Relaxed structures: Fm-3m GeTe(110) on R-3m NaYS2(10-14)

4 cells of GeTe(110) on 3 of NaYS2(10-14), with [1-10] along [20-2-1]; the film is strained by −0.1% and −4.9% in the plane and +2.8% along its normal. The learned potential PET-MAD placed the film on the substrate, for up to three pairs of terminations. DFT then relaxed up to 6 Å on each side of the interface, with the rest of the substrate held and the rest of the film rigid, and the same atoms of each slab alone.

The interface (44 Ge, 21 Na, 42 S, 44 Te and 21 Y atoms), relaxed in r2SCAN+rVV10:
172
Lattice="0 7.9919 0 -11.8761 0 0 0 0 56" pbc="T T F"
S -9.894 6.346 7.182
S -5.935 6.346 7.182
S -1.977 6.346 7.182
Na -11.873 4.247 7.303
Na -7.914 4.247 7.303
Na -3.955 4.247 7.303
S -9.896 2.053 7.38
S -5.938 2.053 7.38
S -1.979 2.053 7.38
Y -11.874 0.126 7.465
Y -7.916 0.126 7.465
Y -3.957 0.126 7.465
S -7.917 0.292 10.106
S -3.959 0.292 10.106
S 0 0.292 10.106
Y -9.897 2.21 10.111
Y -5.938 2.21 10.111
Y -1.979 2.21 10.111
Na -9.898 6.169 10.099
Na -5.94 6.169 10.099
Na -1.981 6.169 10.099
S -7.918 4.085 10.201
S -3.96 4.085 10.201
S -0.001 4.085 10.201
Na -7.917 0.148 12.942
Na -3.959 0.148 12.942
Na 0 0.148 12.942
S -9.897 2.248 12.871
S -5.938 2.248 12.871
S -1.979 2.248 12.871
Y -7.917 4.144 12.942
Y -3.959 4.144 12.942
Y 0 4.144 12.942
S -9.897 6.041 13.013
S -5.938 6.041 13.013
S -1.979 6.041 13.013
S -7.917 4.208 15.684
S -3.959 4.208 15.684
S 0 4.208 15.684
S -7.917 0.01 15.825
S -3.959 0.01 15.825
S 0 0.01 15.825
Na -9.897 2.109 15.754
Na -5.938 2.109 15.754
Na -1.979 2.109 15.754
Y -9.897 6.105 15.754
Y -5.938 6.105 15.754
Y -1.979 6.105 15.754
S -9.897 6.169 18.496
S -5.938 6.169 18.496
S -1.979 6.169 18.496
Y -7.917 0.074 18.567
Y -3.959 0.074 18.567
Y 0 0.074 18.567
S -9.897 1.971 18.637
S -5.938 1.971 18.637
S -1.979 1.971 18.637
Na -7.917 4.07 18.567
Na -3.959 4.07 18.567
Na 0 4.07 18.567
S -7.906 0.118 21.303
S -3.973 0.117 21.317
S -0.005 0.132 21.283
Na -5.937 6.019 21.335
Y -9.9 2.017 21.372
Y -5.936 2.02 21.426
Y -1.988 2.018 21.387
S -0.008 3.905 21.388
Na -9.904 6.01 21.374
Na -1.982 6.013 21.402
S -7.892 3.926 21.487
S -3.986 3.932 21.538
S -9.942 2.071 24.072
S -1.937 2.071 24.097
Y -11.87 4.034 24.067
Na -11.858 7.895 24.113
Na -8.014 7.946 24.109
S -5.948 2.089 24.175
Y -8.007 3.97 24.197
S -9.907 5.816 24.182
S -1.969 5.815 24.238
Na -3.888 7.94 24.192
Y -3.887 3.961 24.269
S -5.973 5.806 24.903
Ge -6.08 7.299 26.935
Te -8.828 7.596 27.18
Te -8.767 3.604 27.266
Te -2.921 3.635 27.32
Ge -0.207 3.629 27.338
Ge -0.21 7.602 27.31
Te -2.934 7.676 27.293
Ge -6.046 3.514 27.481
Ge -8.862 1.521 29.161
Te -11.777 1.629 29.193
Te -11.798 5.615 29.211
Ge -8.931 5.647 29.164
Te -5.875 5.638 29.212
Ge -3.071 5.668 29.213
Ge -3.073 1.585 29.274
Te -5.872 1.57 29.409
Ge -6.069 3.534 31.543
Te -8.824 3.63 31.575
Te -2.877 3.653 31.605
Te -8.834 7.628 31.567
Te -2.886 7.639 31.587
Ge -0.137 3.627 31.675
Ge -6.089 7.616 31.683
Ge -0.148 7.63 31.699
Te -11.817 1.635 33.681
Ge -8.848 1.635 33.681
Te -5.879 1.635 33.681
Ge -2.91 1.635 33.681
Te -11.817 5.63 33.681
Ge -8.848 5.63 33.681
Te -5.879 5.63 33.681
Ge -2.91 5.63 33.681
Ge -11.817 3.632 35.842
Te -8.848 3.632 35.842
Ge -5.879 3.632 35.842
Te -2.91 3.632 35.842
Ge -11.817 7.628 35.842
Te -8.848 7.628 35.842
Ge -5.879 7.628 35.842
Te -2.91 7.628 35.842
Te -11.817 1.635 38.004
Ge -8.848 1.635 38.004
Te -5.879 1.635 38.004
Ge -2.91 1.635 38.004
Te -11.817 5.63 38.004
Ge -8.848 5.63 38.004
Te -5.879 5.63 38.004
Ge -2.91 5.63 38.004
Ge -11.817 3.632 40.165
Te -8.848 3.632 40.165
Ge -5.879 3.632 40.165
Te -2.91 3.632 40.165
Ge -11.817 7.628 40.165
Te -8.848 7.628 40.165
Ge -5.879 7.628 40.165
Te -2.91 7.628 40.165
Te -11.817 1.635 42.327
Ge -8.848 1.635 42.327
Te -5.879 1.635 42.327
Ge -2.91 1.635 42.327
Te -11.817 5.63 42.327
Ge -8.848 5.63 42.327
Te -5.879 5.63 42.327
Ge -2.91 5.63 42.327
Ge -6.061 3.635 44.332
Ge -0.123 3.635 44.332
Ge -6.061 7.631 44.332
Ge -0.123 7.631 44.332
Te -8.792 3.634 44.399
Te -2.854 3.634 44.399
Te -8.792 7.63 44.399
Te -2.854 7.63 44.399
Te -11.741 1.638 46.692
Te -5.803 1.638 46.692
Te -11.741 5.634 46.692
Te -5.803 5.634 46.692
Ge -8.905 1.642 46.894
Ge -2.967 1.642 46.894
Ge -8.905 5.638 46.894
Ge -2.967 5.638 46.894
Ge -6.018 3.637 48.591
Ge -0.08 3.637 48.591
Ge -6.018 7.633 48.591
Ge -0.08 7.633 48.591
Te -8.752 3.637 48.831
Te -2.813 3.637 48.831
Te -8.752 7.633 48.831
Te -2.813 7.633 48.831

The strained slab of Fm-3m GeTe(110) alone (44 Ge and 44 Te atoms), relaxed in r2SCAN+rVV10:
88
Lattice="0 7.9919 0 -11.8761 0 0 0 0 35.84" pbc="T T F"
Te -8.816 3.626 7.073
Te -2.878 3.626 7.074
Te -8.816 7.623 7.073
Te -2.879 7.622 7.074
Ge -6.104 3.624 7.351
Ge -0.166 3.624 7.352
Ge -6.104 7.62 7.352
Ge -0.167 7.62 7.352
Ge -8.954 1.629 9.02
Ge -3.016 1.629 9.02
Ge -8.954 5.625 9.02
Ge -3.016 5.625 9.02
Te -11.799 1.626 9.246
Te -5.861 1.626 9.246
Te -11.799 5.622 9.245
Te -5.861 5.622 9.246
Te -8.855 3.624 11.49
Te -2.917 3.624 11.49
Te -8.856 7.62 11.489
Te -2.918 7.62 11.49
Ge -6.132 3.623 11.606
Ge -0.195 3.623 11.606
Ge -6.133 7.619 11.606
Ge -0.195 7.619 11.606
Te -11.863 1.625 13.603
Ge -8.894 1.625 13.603
Te -5.925 1.625 13.603
Ge -2.956 1.625 13.603
Te -11.863 5.621 13.603
Ge -8.894 5.621 13.603
Te -5.925 5.621 13.603
Ge -2.956 5.621 13.603
Ge -11.863 3.623 15.765
Te -8.894 3.623 15.765
Ge -5.925 3.623 15.765
Te -2.956 3.623 15.765
Ge -11.863 7.619 15.765
Te -8.894 7.619 15.765
Ge -5.925 7.619 15.765
Te -2.956 7.619 15.765
Te -11.863 1.625 17.926
Ge -8.894 1.625 17.926
Te -5.925 1.625 17.926
Ge -2.956 1.625 17.926
Te -11.863 5.621 17.926
Ge -8.894 5.621 17.926
Te -5.925 5.621 17.926
Ge -2.956 5.621 17.926
Ge -11.863 3.623 20.088
Te -8.894 3.623 20.088
Ge -5.925 3.623 20.088
Te -2.956 3.623 20.088
Ge -11.863 7.619 20.088
Te -8.894 7.619 20.088
Ge -5.925 7.619 20.088
Te -2.956 7.619 20.088
Te -11.863 1.625 22.249
Ge -8.894 1.625 22.249
Te -5.925 1.625 22.249
Ge -2.956 1.625 22.249
Te -11.863 5.621 22.249
Ge -8.894 5.621 22.249
Te -5.925 5.621 22.249
Ge -2.956 5.621 22.249
Te -8.838 3.624 24.321
Ge -6.107 3.625 24.255
Te -2.9 3.624 24.321
Ge -0.169 3.625 24.255
Te -8.838 7.62 24.321
Ge -6.107 7.621 24.255
Te -2.9 7.62 24.321
Ge -0.169 7.621 24.255
Te -11.787 1.629 26.614
Te -5.849 1.629 26.614
Te -11.787 5.625 26.614
Te -5.849 5.625 26.614
Ge -8.951 1.633 26.816
Ge -3.013 1.633 26.816
Ge -8.951 5.629 26.816
Ge -3.013 5.629 26.816
Ge -6.064 3.628 28.513
Ge -0.126 3.628 28.513
Ge -6.064 7.624 28.513
Ge -0.126 7.624 28.513
Te -8.797 3.628 28.753
Te -2.86 3.628 28.753
Te -8.797 7.624 28.753
Te -2.86 7.624 28.753
